Relaxed structures: P2/c ZnWO4(110) on P21/c Mg3P2O8(011)

3 cells of ZnWO4(110) on 2 of Mg3P2O8(011), with [001] along [100]; the film is strained by +4.9% and −1.1% in the plane and −2.1% along its normal. The learned potential PET-MAD placed the film on the substrate, for up to three pairs of terminations. DFT then relaxed up to 6 Å on each side of the interface, with the rest of the substrate held and the rest of the film rigid, and the same atoms of each slab alone.

The interface (48 Mg, 248 O, 32 P, 30 W and 30 Zn atoms), relaxed in r2SCAN+rVV10:
388
Lattice="5.07 0 0 -1.0412 22.1554 0 0 0 56" pbc="T T F"
O 1.07 3.239 7.228
O 0.55 14.317 7.228
Mg 4.545 2.599 8.157
O 1.568 5.566 8.183
Mg 4.024 13.677 8.157
O 1.047 16.643 8.183
P 1.59 4.057 8.413
P 1.07 15.135 8.413
O 3.035 3.645 8.804
O 2.515 14.723 8.804
O 4.354 0.876 8.965
O 3.833 11.954 8.965
Mg 0.912 6.877 9.334
Mg 0.391 17.954 9.334
O 0.615 3.669 9.576
O 0.095 14.746 9.576
O 4.203 6.221 10.019
O -0.215 8.538 10.022
O 3.682 17.299 10.019
O -0.736 19.616 10.022
O 2.358 8.016 10.053
O 1.837 19.093 10.053
P 4.372 0.793 10.478
P 3.751 7.594 10.545
P 3.851 11.871 10.478
P 3.231 18.672 10.545
Mg 4.024 4.168 10.581
Mg 3.503 15.246 10.581
Mg 1.254 9.693 10.747
Mg 0.734 20.771 10.747
O 0.721 0.405 10.968
O 2.827 10.844 11.028
O 0.2 11.483 10.968
O 2.306 21.922 11.028
O 3.885 2.12 11.151
O 3.365 13.198 11.151
O 2.429 4.826 11.704
O 1.909 15.904 11.704
Mg 2.187 1.356 11.916
Mg 1.667 12.434 11.916
O 3.72 7.566 12.087
O 3.199 18.643 12.087
O -0.015 4.789 12.38
O -0.536 15.867 12.38
O 1.087 9.29 12.689
O 0.566 20.367 12.689
P 1.406 4.385 12.765
P 0.885 15.463 12.765
O 1.443 2.858 12.953
O 0.922 13.936 12.953
Mg 3.578 5.827 13.134
Mg 3.058 16.905 13.134
Mg 4.47 8.615 13.556
Mg 3.949 19.693 13.556
O 2.077 0.481 13.752
O 1.556 11.559 13.752
P 1.579 10.037 13.952
P 1.059 21.115 13.952
O 1.91 5.089 14.053
O 1.39 16.167 14.053
O 2.994 9.629 14.349
O 2.473 20.706 14.349
O 4.352 6.915 14.579
O 3.831 17.992 14.579
Mg 1.313 1.979 14.743
Mg 0.793 13.057 14.743
O 0.553 9.618 15.013
O 0.033 20.695 15.013
O 4.706 1.15 15.531
O 4.185 12.227 15.531
O 0.159 3.511 15.627
O -0.361 14.589 15.627
O 2.789 2.85 15.691
O 2.268 13.928 15.691
P 4.203 2.487 16.129
Mg 1.754 4.662 16.12
P 4.375 6.837 16.112
Mg 4.029 10.2 16.12
P 3.683 13.564 16.129
Mg 1.234 15.739 16.12
P 3.854 17.914 16.112
Mg 3.508 21.278 16.12
O 3.349 5.812 16.614
O 0.719 6.473 16.55
O 2.828 16.89 16.614
O 0.199 17.551 16.55
O 3.872 8.174 16.71
O 3.352 19.251 16.71
O 2.434 10.783 17.228
O 1.914 21.861 17.228
Mg 2.195 7.344 17.498
Mg 1.674 18.422 17.498
O 4.227 2.408 17.662
O 3.706 13.486 17.662
O -0.007 10.772 17.892
O -0.527 21.85 17.892
O 1.598 4.234 18.188
O 1.077 15.312 18.188
P 1.408 10.364 18.29
P 0.887 21.442 18.29
O 1.431 8.842 18.489
O 0.911 19.92 18.489
Mg 4.109 0.708 18.685
Mg 3.588 11.786 18.685
Mg -0.08 3.515 19.077
Mg -0.6 14.593 19.077
O 2.077 6.459 19.274
O 1.556 17.536 19.274
P 2.1 4.937 19.473
P 1.58 16.015 19.473
O 1.911 11.067 19.575
O 1.39 22.144 19.575
O 3.515 4.529 19.87
O 2.994 15.606 19.87
O 4.872 1.815 20.1
O 4.352 12.892 20.1
Mg 1.313 7.957 20.265
Mg 0.793 19.035 20.265
O 1.074 4.517 20.534
O 0.553 15.595 20.534
O 4.706 7.127 21.052
O 0.159 9.489 21.149
O 4.185 18.205 21.052
O -0.361 20.566 21.149
O 2.789 8.828 21.212
O 2.268 19.905 21.212
P 4.895 1.736 21.633
Mg 4.549 5.1 21.642
Mg 1.754 10.639 21.642
P 4.375 12.814 21.633
Mg 4.029 16.178 21.642
Mg 1.234 21.717 21.642
P 4.203 8.464 21.651
P 3.683 19.542 21.651
O 3.869 0.712 22.135
O 1.24 1.373 22.072
O 3.349 11.79 22.135
O 0.719 12.451 22.072
O 4.393 3.073 22.232
O 3.872 14.151 22.232
O 2.955 5.683 22.75
O 2.434 16.761 22.75
Mg 2.715 2.244 23.019
Mg 2.195 13.321 23.019
O 4.227 8.386 23.184
O 3.706 19.464 23.184
O 0.514 5.672 23.414
O -0.007 16.75 23.414
O 1.598 10.211 23.709
O 1.077 21.289 23.709
P 1.929 5.264 23.811
P 1.408 16.341 23.811
O 1.952 3.742 24.01
O 1.431 14.819 24.01
Mg 4.109 6.686 24.207
Mg 3.588 17.764 24.207
Mg -0.651 20.588 24.621
Mg -0.135 9.444 24.683
O 2.578 1.368 24.797
O 2.203 12.469 24.783
P 2.032 10.953 24.972
P 1.532 22.002 25.007
O 2.437 5.997 25.077
O 1.897 17.079 25.086
O 2.937 21.586 25.442
O 3.366 10.391 25.471
O -0.854 18.896 25.688
Mg 1.852 2.858 25.823
O -0.165 7.699 25.765
O 0.848 10.705 25.913
Mg 1.591 13.903 26.031
O 0.477 21.605 26.056
O 0.131 2.065 26.58
O 0.683 4.421 26.571
O -0.233 13.278 26.617
O 3.313 3.751 26.848
O 3.005 15.01 26.921
Mg 2.281 5.535 27.016
Mg 4.353 11.338 26.956
O 0.387 15.539 27.133
Mg 1.85 16.771 27.056
Mg 4.944 0.1 27.182
P 4.776 3.424 27.234
P -0.765 18.876 27.23
P -0.165 7.568 27.322
P 4.368 14.51 27.46
O 0.682 18.53 27.588
O 2.583 12.237 27.664
O 3.791 6.584 27.775
O 1.212 7.062 27.808
O 3.301 17.863 27.816
O 3.794 20.218 27.82
O 4.517 8.881 27.984
O 2.055 9.812 27.975
O 3.225 0.734 28.267
P 1.848 11.188 28.475
Mg 2.696 8.185 28.618
O -0.095 3.4 28.732
O 0.359 11.485 28.717
Mg 2.094 19.382 28.661
O 0.768 0.658 29.016
O 4.306 14.183 28.956
P 2.207 0.263 29.303
O 1.232 20.886 29.581
Mg 4.297 1.911 29.763
O 2.589 11.238 29.919
O 2.63 3.257 29.99
Mg 4.229 12.521 29.957
O 1.576 18.309 30.236
O 2.099 8.708 30.618
O 2.725 0.826 30.683
O 1.872 15.543 30.947
O 1.112 5.275 31.074
W 1.61 3.596 31.335
O 0.678 12.072 31.262
W 1.457 10.339 31.392
O 0.159 2.469 31.517
Zn 1.859 7.006 31.487
Zn 1.533 13.773 31.495
W 1.277 17.136 31.489
Zn 1.416 21.25 31.586
O -0.078 9.619 31.887
O 3.378 13.162 31.93
O -0.453 17.023 31.852
O 3.58 6.085 31.988
O 3.106 20.489 32.048
O 2.608 3.374 32.842
O 2.381 10.52 32.881
O 2.07 17.79 32.981
O 0.769 7.029 33.133
O 0.455 14.275 33.118
O 0.256 21.583 33.099
Zn 4.335 2.381 33.358
W 4.286 5.947 33.594
W 3.977 13.242 33.635
O 0.042 4.349 33.671
Zn 4.156 9.663 33.683
Zn 3.818 17.01 33.67
W 3.743 20.57 33.705
O 3.679 0.524 33.785
O 2.94 15.179 33.845
O 3.243 7.918 33.852
O -0.272 11.686 33.864
O -0.485 19.015 33.87
O 1.313 1.793 34.622
O 2.715 5.641 34.606
O 2.376 12.935 34.59
O 0.906 9.197 34.724
O 0.554 16.488 34.703
O 2.157 20.346 34.651
W 2.126 0.238 34.808
Zn 1.911 3.805 34.858
W 1.688 7.589 34.864
Zn 1.578 11.147 34.908
W 1.363 14.911 34.856
Zn 1.285 18.525 34.876
O 0.119 6.58 35.393
O -0.206 13.913 35.41
O -0.502 21.382 35.383
O 3.752 2.894 35.545
O 3.38 10.257 35.557
O 3.04 17.621 35.556
O 2.792 0.227 36.485
O 2.445 7.612 36.485
O 2.098 14.997 36.485
O 0.965 3.916 36.64
O 0.618 11.301 36.64
O 0.27 18.687 36.64
W 4.45 2.901 37.207
Zn 4.252 6.721 37.154
W 4.103 10.287 37.207
Zn 3.904 14.106 37.154
W 3.756 17.672 37.207
Zn 3.557 21.491 37.154
O 0.212 1.338 37.343
O -0.135 8.723 37.343
O -0.482 16.109 37.343
O 3.417 4.909 37.386
O 3.069 12.294 37.386
O 2.722 19.679 37.386
O 2.874 2.621 38.176
O 1.01 6.186 38.216
O 2.527 10.007 38.176
O 0.663 13.571 38.216
O 2.18 17.392 38.176
O 0.316 20.956 38.216
Zn 2.042 0.804 38.412
W 1.843 4.623 38.358
Zn 1.695 8.189 38.412
W 1.496 12.008 38.358
Zn 1.348 15.574 38.412
W 1.149 19.394 38.358
O 0.255 3.61 38.921
O -0.092 10.996 38.921
O -0.439 18.381 38.921
O 3.499 7.301 39.08
O 3.152 14.686 39.08
O 2.805 22.071 39.08
O 2.56 4.646 40.015
O 2.213 12.031 40.015
O 1.866 19.416 40.015
O 1.08 0.95 40.17
O 0.733 8.335 40.17
O 0.386 15.72 40.17
Zn 4.367 3.755 40.684
W 4.218 7.32 40.737
Zn 4.02 11.14 40.684
W 3.871 14.705 40.737
Zn 3.673 18.525 40.684
W 3.524 22.091 40.737
O 3.532 1.942 40.916
O -0.02 5.757 40.873
O 3.185 9.327 40.916
O -0.367 13.142 40.873
O 2.838 16.713 40.916
O -0.714 20.527 40.873
O 1.126 3.219 41.746
O 2.642 7.04 41.707
O 0.779 10.605 41.746
O 2.295 14.426 41.707
O 0.431 17.99 41.746
O 1.948 21.811 41.707
W 1.959 1.657 41.888
Zn 1.81 5.223 41.942
W 1.612 9.042 41.888
Zn 1.463 12.608 41.942
W 1.265 16.427 41.888
Zn 1.116 19.993 41.942
O 0.37 0.644 42.452
O 0.023 8.029 42.452
O -0.324 15.415 42.452
O 3.615 4.334 42.611
O 3.268 11.72 42.611
O 2.92 19.105 42.611
O 2.667 1.681 43.541
O 2.32 9.066 43.541
O 1.973 16.451 43.541
O 0.854 5.355 43.714
O 0.506 12.74 43.714
O 0.159 20.125 43.714
Zn 4.488 0.76 44.237
W 4.349 4.358 44.246
Zn 4.141 8.145 44.237
W 4.002 11.743 44.246
Zn 3.794 15.53 44.237
W 3.655 19.128 44.246
O 0.084 2.789 44.385
O -0.263 10.174 44.385
O -0.61 17.559 44.385
O 3.279 6.337 44.461
O 2.932 13.722 44.461
O 2.584 21.107 44.461
O 1.226 0.232 45.284
O 2.809 4.058 45.298
O 0.878 7.617 45.284
O 2.462 11.443 45.298
O 0.531 15.002 45.284
O 2.115 18.828 45.298
Zn 2.015 2.208 45.443
Zn 1.668 9.594 45.443
Zn 1.321 16.979 45.443
W 1.712 6.064 45.455
W 1.365 13.449 45.455
W 1.017 20.834 45.455
O 0.12 5.047 46.011
O -0.227 12.432 46.011
O -0.574 19.817 46.011
O 3.749 1.334 46.096
O 3.402 8.72 46.096
O 3.055 16.105 46.096
O 2.394 6.041 47.1
O 2.047 13.426 47.1
O 1.7 20.812 47.1
O 1.217 2.234 47.202
O 0.87 9.619 47.202
O 0.523 17.004 47.202
Zn 3.853 4.901 47.456
Zn 3.506 12.286 47.456
Zn 3.159 19.672 47.456
W 4.623 1.794 47.63
W 4.276 9.18 47.63
W 3.928 16.565 47.63
O 3.913 3.291 48.369
O 3.566 10.676 48.369
O 3.219 18.061 48.369
O 4.645 0.435 48.687
O 4.298 7.82 48.687
O 3.951 15.205 48.687

The strained slab of P2/c ZnWO4(110) alone (120 O, 30 W and 30 Zn atoms), relaxed in r2SCAN+rVV10:
180
Lattice="5.07 0 0 -1.0412 22.1554 0 0 0 32" pbc="T T F"
O 1.266 18.121 6.696
O 1.317 11.685 7.231
O 2.429 1.702 7.324
O 1.972 8.56 7.339
O 1.523 4.718 7.355
O 1.692 15.392 7.469
Zn 1.89 6.675 7.974
Zn 1.542 13.566 7.954
W 1.141 17.032 8.007
W 1.629 3.107 8.131
W 1.352 10.098 8.076
Zn 2.611 0.094 8.371
O -0.582 16.899 8.434
O 0.031 2.466 8.523
O -0.299 9.694 8.517
O 2.841 20.807 8.536
O 3.623 5.971 8.576
O 3.319 13.089 8.626
O 1.958 17.8 9.492
O 2.542 3.296 9.65
O 2.232 10.443 9.588
O 0.813 6.908 9.669
O 0.492 14.128 9.704
O 0.076 21.745 9.651
W 4.272 5.94 10.222
Zn 3.68 17.005 10.193
W 3.585 20.652 10.151
O 3.466 0.576 10.33
Zn 4.354 2.376 10.339
Zn 4.034 9.693 10.336
W 3.955 13.205 10.264
O -0.655 19.104 10.269
O 0.025 4.357 10.404
O 3.251 7.865 10.463
O -0.289 11.624 10.479
O 2.925 15.151 10.463
O 2.702 5.613 11.226
O 2.014 20.386 11.162
O 1.165 1.764 11.339
O 0.839 9.119 11.323
O 2.375 12.915 11.27
O 0.518 16.461 11.261
W 1.667 7.556 11.449
W 1.331 14.882 11.437
Zn 1.205 18.477 11.359
W 1.962 0.182 11.461
Zn 1.828 3.856 11.516
Zn 1.495 11.165 11.494
O -0.649 21.348 11.938
O 0.097 6.56 11.994
O -0.232 13.905 12.031
O 3.001 17.638 12.145
O 3.652 2.868 12.168
O 3.293 10.221 12.178
O 2.725 0.202 13.091
O 2.378 7.587 13.091
O 2.031 14.972 13.091
O 0.898 3.891 13.246
O 0.551 11.276 13.246
O 0.204 18.662 13.246
W 4.383 2.876 13.813
Zn 4.185 6.696 13.76
W 4.036 10.261 13.813
Zn 3.837 14.081 13.76
W 3.689 17.646 13.813
Zn 3.49 21.466 13.76
O 0.145 1.313 13.949
O -0.202 8.698 13.949
O -0.549 16.084 13.949
O 3.35 4.883 13.992
O 3.002 12.268 13.992
O 2.656 19.654 13.992
O 2.807 2.596 14.782
O 0.944 6.16 14.822
O 2.46 9.982 14.782
O 0.596 13.546 14.822
O 2.113 17.367 14.782
O 0.249 20.931 14.822
Zn 1.975 0.779 15.018
W 1.777 4.598 14.964
Zn 1.628 8.164 15.018
W 1.43 11.983 14.964
Zn 1.281 15.549 15.018
W 1.083 19.369 14.964
O 0.188 3.585 15.527
O -0.159 10.97 15.527
O -0.506 18.356 15.527
O 3.433 7.275 15.686
O 3.086 14.661 15.686
O 2.738 22.046 15.686
O 2.493 4.62 16.621
O 2.146 12.006 16.621
O 1.799 19.391 16.621
O 1.013 0.925 16.776
O 0.666 8.31 16.776
O 0.319 15.695 16.776
Zn 4.3 3.73 17.29
W 4.151 7.295 17.343
Zn 3.953 11.115 17.29
W 3.804 14.68 17.343
Zn 3.606 18.5 17.29
W 3.457 22.066 17.343
O 3.465 1.917 17.522
O -0.086 5.732 17.479
O 3.118 9.302 17.522
O -0.434 13.117 17.479
O 2.771 16.688 17.522
O -0.781 20.502 17.479
O 2.575 7.015 18.313
O 2.228 14.4 18.313
O 1.881 21.786 18.313
O 1.059 3.194 18.352
O 0.712 10.579 18.352
O 0.365 17.965 18.352
W 1.892 1.632 18.494
Zn 1.743 5.198 18.548
W 1.545 9.017 18.494
Zn 1.396 12.583 18.548
W 1.198 16.402 18.494
Zn 1.049 19.968 18.548
O 0.303 0.619 19.058
O -0.044 8.004 19.058
O -0.391 15.389 19.058
O 3.548 4.309 19.217
O 3.201 11.694 19.217
O 2.854 19.079 19.217
O 2.601 1.656 20.147
O 2.253 9.041 20.147
O 1.906 16.426 20.147
O 0.787 5.33 20.32
O 0.44 12.715 20.32
O 0.092 20.1 20.32
Zn 4.421 0.735 20.843
Zn 4.074 8.12 20.843
Zn 3.727 15.505 20.843
W 4.282 4.333 20.852
W 3.935 11.718 20.852
W 3.588 19.103 20.852
O 0.017 2.763 20.991
O -0.33 10.149 20.991
O -0.677 17.534 20.991
O 3.212 6.311 21.067
O 2.865 13.697 21.067
O 2.518 21.082 21.067
O 1.159 0.207 21.89
O 2.742 4.033 21.904
O 0.811 7.592 21.89
O 2.395 11.418 21.904
O 0.464 14.977 21.89
O 2.048 18.803 21.904
Zn 1.948 2.183 22.049
Zn 1.601 9.569 22.049
Zn 1.254 16.954 22.049
W 1.645 6.038 22.061
W 1.298 13.424 22.061
W 0.951 20.809 22.061
O 0.053 5.021 22.617
O -0.294 12.407 22.617
O -0.641 19.792 22.617
O 3.682 1.309 22.702
O 3.335 8.694 22.702
O 2.988 16.08 22.702
O 2.327 6.016 23.706
O 1.98 13.401 23.706
O 1.633 20.787 23.706
O 1.151 2.209 23.808
O 0.803 9.594 23.808
O 0.456 16.979 23.808
Zn 3.786 4.876 24.062
Zn 3.439 12.261 24.062
Zn 3.092 19.646 24.062
W 4.556 1.769 24.236
W 4.209 9.155 24.236
W 3.862 16.54 24.236
O 3.846 3.266 24.975
O 3.499 10.651 24.975
O 3.152 18.036 24.975
O 4.579 0.41 25.293
O 4.231 7.795 25.293
O 3.884 15.18 25.293

The interface (48 Mg, 248 O, 32 P, 30 W and 30 Zn atoms), relaxed in r2SCAN+rVV10:
388
Lattice="5.07 0 0 -1.0412 22.1554 0 0 0 56" pbc="T T F"
O 1.07 3.239 6.899
O 0.55 14.317 6.899
Mg 4.545 2.599 7.828
Mg 4.024 13.677 7.828
O 1.568 5.566 7.854
O 1.047 16.643 7.854
P 1.59 4.057 8.084
P 1.07 15.135 8.084
O 3.035 3.645 8.475
O 2.515 14.723 8.475
O 4.354 0.876 8.636
O 3.833 11.954 8.636
Mg 0.912 6.877 9.004
Mg 0.391 17.954 9.004
O 0.615 3.669 9.247
O 0.095 14.746 9.247
O 4.203 6.221 9.69
O 2.358 8.016 9.724
O -0.215 8.538 9.693
O 3.682 17.299 9.69
O 1.837 19.093 9.724
O -0.736 19.616 9.693
P 4.372 0.793 10.149
P 3.851 11.871 10.149
P 3.751 7.594 10.216
P 3.231 18.672 10.216
Mg 4.024 4.168 10.251
Mg 3.503 15.246 10.251
Mg 1.254 9.693 10.418
Mg 0.734 20.771 10.418
O 0.721 0.405 10.639
O 0.2 11.483 10.639
O 2.827 10.844 10.699
O 2.306 21.922 10.699
O 3.885 2.12 10.821
O 3.365 13.198 10.821
O 2.429 4.826 11.375
O 1.909 15.904 11.375
Mg 2.187 1.356 11.587
Mg 1.667 12.434 11.587
O 3.72 7.566 11.758
O 3.199 18.643 11.758
O -0.015 4.789 12.051
O -0.536 15.867 12.051
P 1.406 4.385 12.436
O 1.087 9.29 12.359
P 0.885 15.463 12.436
O 0.566 20.367 12.359
O 1.443 2.858 12.624
O 0.922 13.936 12.624
Mg 3.578 5.827 12.804
Mg 3.058 16.905 12.804
Mg 4.47 8.615 13.226
Mg 3.949 19.693 13.226
O 2.077 0.481 13.423
O 1.556 11.559 13.423
P 1.579 10.037 13.622
P 1.059 21.115 13.622
O 1.91 5.089 13.724
O 1.39 16.167 13.724
O 2.994 9.629 14.02
O 2.473 20.706 14.02
O 4.352 6.915 14.25
O 3.831 17.992 14.25
Mg 1.313 1.979 14.414
Mg 0.793 13.057 14.414
O 0.553 9.618 14.684
O 0.033 20.695 14.684
O 4.706 1.15 15.201
O 4.185 12.227 15.201
O 0.159 3.511 15.298
O -0.361 14.589 15.298
O 2.789 2.85 15.362
O 2.268 13.928 15.362
P 4.203 2.487 15.8
Mg 1.754 4.662 15.791
P 4.375 6.837 15.783
Mg 4.029 10.2 15.791
P 3.683 13.564 15.8
Mg 1.234 15.739 15.791
P 3.854 17.914 15.783
Mg 3.508 21.278 15.791
O 0.719 6.473 16.221
O 0.199 17.551 16.221
O 3.349 5.812 16.285
O 2.828 16.89 16.285
O 3.872 8.174 16.381
O 3.352 19.251 16.381
O 2.434 10.783 16.899
O 1.914 21.861 16.899
Mg 2.195 7.344 17.169
Mg 1.674 18.422 17.169
O 4.227 2.408 17.333
O 3.706 13.486 17.333
O -0.007 10.772 17.563
O -0.527 21.85 17.563
O 1.598 4.234 17.859
O 1.077 15.312 17.859
P 1.408 10.364 17.96
P 0.887 21.442 17.96
O 1.431 8.842 18.16
O 0.911 19.92 18.16
Mg 4.109 0.708 18.356
Mg 3.588 11.786 18.356
Mg -0.08 3.515 18.748
Mg -0.6 14.593 18.748
O 2.077 6.459 18.945
O 1.556 17.536 18.945
P 2.1 4.937 19.144
P 1.58 16.015 19.144
O 1.911 11.067 19.245
O 1.39 22.144 19.245
O 3.515 4.529 19.541
O 2.994 15.606 19.541
O 4.872 1.815 19.771
O 4.352 12.892 19.771
Mg 1.313 7.957 19.935
Mg 0.793 19.035 19.935
O 1.074 4.517 20.205
O 0.553 15.595 20.205
O 4.706 7.127 20.723
O 4.185 18.205 20.723
O 0.159 9.489 20.82
O -0.361 20.566 20.82
O 2.789 8.828 20.883
O 2.268 19.905 20.883
P 4.895 1.736 21.304
Mg 4.549 5.1 21.313
P 4.203 8.464 21.322
Mg 1.754 10.639 21.313
P 4.375 12.814 21.304
Mg 4.029 16.178 21.313
P 3.683 19.542 21.322
Mg 1.234 21.717 21.313
O 1.24 1.373 21.742
O 0.719 12.451 21.742
O 3.869 0.712 21.806
O 3.349 11.79 21.806
O 4.393 3.073 21.903
O 3.872 14.151 21.903
O 2.955 5.683 22.421
O 2.434 16.761 22.421
Mg 2.715 2.244 22.69
Mg 2.195 13.321 22.69
O 4.227 8.386 22.855
O 3.706 19.464 22.855
O 0.514 5.672 23.085
O -0.007 16.75 23.085
O 1.598 10.211 23.38
O 1.077 21.289 23.38
P 1.929 5.264 23.482
P 1.408 16.341 23.482
O 1.952 3.742 23.681
O 1.431 14.819 23.681
Mg 4.109 6.686 23.878
Mg 3.588 17.764 23.878
Mg -0.136 9.492 24.327
Mg -0.545 20.52 24.281
O 2.595 1.355 24.495
O 2.034 12.455 24.473
P 2.046 10.931 24.681
O 1.905 17.096 24.742
P 1.62 21.981 24.656
O 2.418 5.994 24.758
O 3.057 21.584 24.98
O 3.455 10.528 25.117
O -0.677 18.787 25.326
O -0.347 7.786 25.404
Mg 1.294 13.953 25.499
Mg 1.906 2.887 25.552
O 0.99 10.535 25.731
O 0.62 21.482 25.717
O 0.184 2.102 26.245
O -0.394 13.219 26.325
O 0.128 15.578 26.275
O 2.756 14.915 26.416
O 0.722 4.435 26.51
O 3.351 3.795 26.587
Mg 0.089 0.076 26.737
Mg 2.234 5.657 26.727
Mg 1.728 16.673 26.686
Mg 4.433 11.171 26.89
P 4.187 14.591 26.9
P -0.716 18.75 26.865
P 4.78 3.373 27.025
P -0.331 7.765 26.956
O 1.089 7.36 27.387
O 3.239 17.81 27.37
O 0.668 18.322 27.377
O 3.926 20.125 27.398
O 3.681 6.778 27.507
O 4.269 9.124 27.515
O 3.442 0.343 27.566
O 2.777 11.988 27.898
Mg 2.133 19.453 28.018
O 1.129 0.558 28.426
Mg 2.508 8.309 28.431
O 4.222 14.646 28.414
O 4.857 3.184 28.529
P 2.543 0.064 28.734
O 0.352 11.866 28.721
P 1.808 11.449 28.978
O 1.905 9.972 29.12
O 1.523 20.77 29.224
Mg 3.935 13.001 29.275
Mg 0.012 1.632 29.693
O 3.211 0.952 29.882
O 1.921 7.709 30.305
O 2.354 12.228 30.259
O 1.54 15.587 30.269
O 1.195 0.464 30.981
O 3.652 16.907 31.444
O 3.91 9.216 31.458
O 4.289 2.085 31.563
W 2.646 0.999 31.849
W 2.18 15.837 31.829
W 2.453 8.163 31.897
O 1.784 2.912 32.141
O 3.047 14.248 32.144
O 1.156 17.851 32.129
O 3.279 6.558 32.241
O 1.415 10.141 32.154
Zn 2.324 11.941 32.182
O 2.453 21.568 32.216
Zn 2.755 4.57 32.434
Zn 2.027 19.563 32.352
O 0.826 7.947 32.926
O 4.174 11.577 32.865
O 0.539 15.6 32.906
O 3.907 19.185 32.902
O 4.616 4.286 32.994
W -0.201 9.913 33.129
W -0.479 17.475 33.125
O 1.176 0.831 33.313
W 0.128 2.532 33.286
Zn -0.404 13.92 33.341
Zn -0.76 21.234 33.337
Zn -0.046 6.27 33.373
O 3.624 1.691 33.832
O 3.35 8.953 33.8
O 3.065 16.561 33.795
O 1.422 12.8 33.869
O 1.778 5.364 33.98
O 1.056 20.232 33.971
O 0.508 10.091 34.79
O 0.209 17.574 34.804
O 0.818 2.835 34.941
O 3.688 13.823 35.037
O 4.045 6.414 35.072
O 3.346 21.216 35.054
Zn 2.582 1.84 35.538
Zn 2.281 9.199 35.456
Zn 1.945 16.619 35.45
W 2.095 12.814 35.57
W 1.769 20.197 35.638
W 2.468 5.402 35.652
O 2.925 11.253 35.689
O 1.067 14.801 35.746
O 2.616 18.637 35.728
O 1.787 0.029 35.825
O 3.295 3.835 35.753
O 1.42 7.408 35.781
O 4.437 1.31 36.616
O 0.883 5.131 36.576
O 4.09 8.696 36.616
O 0.536 12.517 36.576
O 3.743 16.081 36.616
O 0.189 19.902 36.576
Zn 0.052 3.314 36.812
W -0.147 7.133 36.758
Zn -0.296 10.699 36.812
W -0.494 14.518 36.758
Zn -0.643 18.084 36.812
W -0.841 21.904 36.758
O 3.334 6.12 37.321
O 2.987 13.506 37.321
O 2.64 20.891 37.321
O 1.856 2.425 37.48
O 1.509 9.81 37.48
O 1.162 17.196 37.48
O 0.57 7.156 38.415
O 0.222 14.541 38.415
O -0.125 21.926 38.415
O 4.159 3.46 38.57
O 3.812 10.845 38.57
O 3.465 18.23 38.57
W 2.574 2.445 39.137
Zn 2.376 6.265 39.084
W 2.227 9.83 39.137
Zn 2.029 13.65 39.084
W 1.88 17.215 39.137
Zn 1.682 21.035 39.084
O 3.407 0.882 39.273
O 1.541 4.452 39.316
O 3.06 8.267 39.273
O 1.194 11.837 39.316
O 2.713 15.652 39.273
O 0.847 19.223 39.316
O 0.999 2.165 40.107
O 4.205 5.729 40.146
O 0.652 9.55 40.107
O 3.858 13.114 40.146
O 0.305 16.936 40.107
O 3.511 20.5 40.146
Zn 0.167 0.348 40.342
W -0.032 4.167 40.288
Zn -0.18 7.733 40.342
W -0.379 11.552 40.288
Zn -0.527 15.118 40.342
W -0.726 18.937 40.288
O 3.45 3.154 40.852
O 3.102 10.539 40.852
O 2.755 17.925 40.852
O 1.624 6.844 41.011
O 1.277 14.229 41.011
O 0.93 21.615 41.011
O 0.685 4.189 41.946
O 0.338 11.575 41.946
O -0.009 18.96 41.946
O 4.274 0.494 42.1
O 3.927 7.879 42.1
O 3.58 15.264 42.1
Zn 2.491 3.299 42.614
Zn 2.144 10.684 42.614
Zn 1.797 18.069 42.614
W 2.343 6.864 42.668
W 1.995 14.249 42.668
W 1.648 21.634 42.668
O 1.656 1.486 42.847
O 3.175 5.301 42.804
O 1.309 8.871 42.847
O 2.828 12.686 42.804
O 0.962 16.256 42.847
O 2.481 20.071 42.804
O 0.772 6.58 43.629
O 0.425 13.965 43.629
O 0.078 21.35 43.629
O 4.314 2.753 43.691
O 3.967 10.138 43.691
O 3.62 17.523 43.691
W 0.082 1.192 43.79
W -0.265 8.577 43.79
W -0.612 15.962 43.79
Zn -0.098 4.776 43.941
Zn -0.445 12.161 43.941
Zn -0.792 19.546 43.941
O 3.566 0.183 44.37
O 3.219 7.568 44.37
O 2.872 14.954 44.37
O 1.657 3.866 44.589
O 1.31 11.251 44.589
O 0.963 18.637 44.589
O 0.803 1.175 45.455
O 0.456 8.56 45.455
O 0.108 15.945 45.455
O 3.882 4.928 45.586
O 3.535 12.313 45.586
O 3.188 19.699 45.586
Zn 2.634 0.206 46.102
Zn 2.286 7.592 46.102
Zn 1.939 14.977 46.102
W 2.353 4.028 46.259
W 2.006 11.413 46.259
W 1.659 18.798 46.259
O 3.02 2.323 46.505
O 1.361 5.898 46.474
O 2.673 9.708 46.505
O 1.013 13.283 46.474
O 2.325 17.093 46.505
O 0.666 20.668 46.474
Zn 4.889 1.939 47.018
Zn 4.542 9.324 47.018
Zn 4.195 16.71 47.018
O 0.708 3.652 47.243
O 0.361 11.037 47.243
O 0.013 18.422 47.243
O 4.02 7.348 47.27
O 3.673 14.733 47.27
O 3.326 22.118 47.27
W 4.802 5.672 47.569
W 4.455 13.057 47.569
W 4.108 20.442 47.569
O 3.3 4.657 47.934
O 2.953 12.042 47.934
O 2.606 19.427 47.934
O 0.408 5.88 49.107
O 0.061 13.266 49.107
O -0.286 20.651 49.107
